Relaxed structures: Cu9Al4 with Co on 14 of 36 Cu sites

The cell and atoms relaxed within their starting symmetry. The learned potential PET-MAD chose the sites of any additives.

The crystal (Al16Co14Cu22), relaxed in r2SCAN:
{"group": "P-42m", "cell": {"a": 8.508, "c": 8.656}, "sites": [["Al", "4n", 0.1258, 0.1258, 0.1199], ["Al", "4n", 0.1778, 0.1778, 0.5278], ["Al", "8o", 0.1901, 0.4712, 0.8208], ["Co", "2g", 0, 0, 0.3384], ["Co", "4i", 0, 0.3562, 0], ["Co", "4n", 0.1693, 0.1693, 0.8341], ["Co", "4n", 0.3167, 0.3167, 0.0214], ["Cu", "2h", 0.5, 0.5, 0.147], ["Cu", "4j", 0.1469, 0.5, 0.5], ["Cu", "4n", 0.3248, 0.3248, 0.3286], ["Cu", "4n", 0.3909, 0.3909, 0.6078], ["Cu", "8o", 0.0263, 0.3222, 0.314]]}
